Relaxed crystal structures

PbAuInO5 (P3m1), relaxed in r2SCAN+rVV10:
{"group": "P3m1", "cell": {"a": 3.631, "c": 9.106}, "sites": [["Pb", "1a", 0, 0, 0], ["Au", "1b", "1/3", "2/3", 0.3333], ["In", "1c", "2/3", "1/3", 0.6667], ["O", "1a", 0, 0, 0.3205], ["O", "1a", 0, 0, 0.7471], ["O", "1b", "1/3", "2/3", 0.116], ["O", "1b", "1/3", "2/3", 0.5514], ["O", "1c", "2/3", "1/3", 0.9273]]}

PbAuInO5 (P4212), relaxed in r2SCAN+rVV10:
{"group": "P42_12", "cell": {"a": 8.405, "c": 5.462}, "sites": [["Pb", "4e", 0.3506, 0.3506, 0], ["In", "4f", 0.1491, 0.1491, 0.5], ["Au", "2c", 0, 0.5, 0.3236], ["Au", "2c", 0, 0.5, 0.8226], ["O", "8g", 0.2902, 0.8949, 0.6537], ["O", "8g", 0.2117, 0.5999, 0.8434], ["O", "4d", 0, 0, 0.2528]]}

AuInZrO5 (P4212), no spin, relaxed in r2SCAN+rVV10:
{"group": "P42_12", "cell": {"a": 8.238, "c": 5.387}, "sites": [["Zr", "4e", 0.3526, 0.3526, 0], ["In", "4f", 0.1476, 0.1476, 0.5], ["Au", "2c", 0, 0.5, 0.3287], ["Au", "2c", 0, 0.5, 0.8343], ["O", "8g", 0.2851, 0.8928, 0.6609], ["O", "8g", 0.2205, 0.5932, 0.8592], ["O", "4d", 0, 0, 0.2401]]}

PbAuInO5 (P-1), relaxed in r2SCAN+rVV10:
{"group": "P-1", "cell": {"a": 5.371, "b": 5.246, "c": 8.213, "alpha": 113.83, "beta": 90.51, "gamma": 93.84}, "sites": [["Au", "1a", 0, 0, 0], ["Au", "1e", 0.5, 0.5, 0], ["Pb", "2i", 0.4567, 0.1528, 0.354], ["In", "2i", 0.9817, 0.6778, 0.3078], ["O", "2i", 0.1223, 0.2761, 0.2434], ["O", "2i", 0.7686, 0.8092, 0.1196], ["O", "2i", 0.648, 0.5215, 0.3733], ["O", "2i", 0.28, 0.7649, 0.1575], ["O", "2i", 0.236, 0.9519, 0.513]]}

PbAuInO5 (P-4c2), relaxed in r2SCAN+rVV10:
{"group": "P-4c2", "cell": {"a": 8.404, "c": 5.479}, "sites": [["Pb", "4e", 0.3459, 0.3459, 0.25], ["In", "4f", 0.1435, 0.1435, 0.75], ["Au", "4i", 0, 0.5, 0.5734], ["O", "8j", 0.2894, 0.8969, 0.9089], ["O", "8j", 0.6018, 0.7892, 0.9017], ["O", "2c", 0, 0, 0], ["O", "2d", 0.5, 0.5, 0]]}

PbAuInO5 (Pna21), relaxed in r2SCAN+rVV10:
{"group": "Pna2_1", "cell": {"a": 5.47, "b": 8.407, "c": 8.39}, "sites": [["Pb", "4a", 0.0002, 0.8995, 0.098], ["In", "4a", 1.0002, 0.6, 0.3958], ["Au", "4a", 0.6762, 0.2501, 0.2445], ["O", "4a", 0.6532, 0.0387, 0.1421], ["O", "4a", 0.6571, 0.3542, 0.0342], ["O", "4a", 0.6559, 0.4601, 0.3474], ["O", "4a", 0.6522, 0.1484, 0.4559], ["O", "4a", 0.75, 0.7486, 0.2491]]}

PbAuInO5 (Ccce), relaxed in r2SCAN+rVV10:
{"group": "Ccce", "origin": 2, "cell": {"a": 11.812, "b": 11.944, "c": 5.468}, "sites": [["Pb", "8f", 0, 0.1043, 0.25], ["In", "8e", 0.6532, 0.25, 0.25], ["Au", "8h", 0.25, 0, 0.9252], ["O", "16i", 0.0929, 0.0534, 0.9024], ["O", "16i", 0.1948, 0.8438, 0.9053], ["O", "8g", 0, 0.25, -0.0059]]}

PbAuInO5 (P212121), relaxed in r2SCAN+rVV10:
{"group": "P2_12_12_1", "cell": {"a": 4.027, "b": 6.874, "c": 15.933}, "sites": [["Pb", "4a", 0.2548, 0.1217, 0.4185], ["Au", "4a", 0.0009, 0.1294, 0.7497], ["In", "4a", 0.2472, 0.621, 0.4366], ["O", "4a", 0.1255, 0.3798, 0.6976], ["O", "4a", 0.1965, 0.8492, 0.3471], ["O", "4a", 0.197, 0.3923, 0.3478], ["O", "4a", 0.248, 0.8825, 0.5212], ["O", "4a", 0.2563, 0.367, 0.5259]]}

PbYAuO5 (P212121), no spin, relaxed in r2SCAN+rVV10:
{"group": "P2_12_12_1", "cell": {"a": 4.015, "b": 7.112, "c": 16.265}, "sites": [["Pb", "4a", 0.2621, 0.1205, 0.4152], ["Au", "4a", 0.0015, 0.132, 0.7497], ["Y", "4a", 0.2508, 0.6168, 0.4337], ["O", "4a", 0.1207, 0.3824, 0.7036], ["O", "4a", 0.202, 0.8562, 0.3462], ["O", "4a", 0.2004, 0.3806, 0.3465], ["O", "4a", 0.2537, 0.8882, 0.5145], ["O", "4a", 0.2625, 0.3616, 0.5301]]}

PbYAuO5 (P4212), no spin, relaxed in r2SCAN+rVV10:
{"group": "P42_12", "cell": {"a": 8.487, "c": 5.598}, "sites": [["Pb", "4e", 0.3547, 0.3547, 0], ["Y", "4f", 0.1552, 0.1552, 0.5], ["Au", "2c", 0, 0.5, 0.3322], ["Au", "2c", 0, 0.5, 0.8329], ["O", "8g", 0.2817, 0.9141, 0.6528], ["O", "8g", 0.2003, 0.6171, 0.8482], ["O", "4d", 0, 0, 0.243]]}

PbAuScO5 (P212121), no spin, relaxed in r2SCAN+rVV10:
{"group": "P2_12_12_1", "cell": {"a": 3.891, "b": 6.865, "c": 16.109}, "sites": [["Pb", "4a", 0.2534, 0.1253, 0.4159], ["Au", "4a", 0.0002, 0.1248, 0.7495], ["Sc", "4a", 0.2438, 0.6274, 0.4396], ["O", "4a", 0.1351, 0.3752, 0.6986], ["O", "4a", 0.2174, 0.8461, 0.3505], ["O", "4a", 0.2169, 0.4042, 0.3518], ["O", "4a", 0.2464, 0.8783, 0.5206], ["O", "4a", 0.2553, 0.3733, 0.5257]]}

PbAuScO5 (P4212), no spin, relaxed in r2SCAN+rVV10:
{"group": "P42_12", "cell": {"a": 8.314, "c": 5.41}, "sites": [["Pb", "4e", 0.3515, 0.3515, 0], ["Sc", "4f", 0.1474, 0.1474, 0.5], ["Au", "2c", 0, 0.5, 0.3284], ["Au", "2c", 0, 0.5, 0.8229], ["O", "8g", 0.2854, 0.8984, 0.6482], ["O", "8g", 0.2143, 0.6008, 0.8385], ["O", "4d", 0, 0, 0.2587]]}
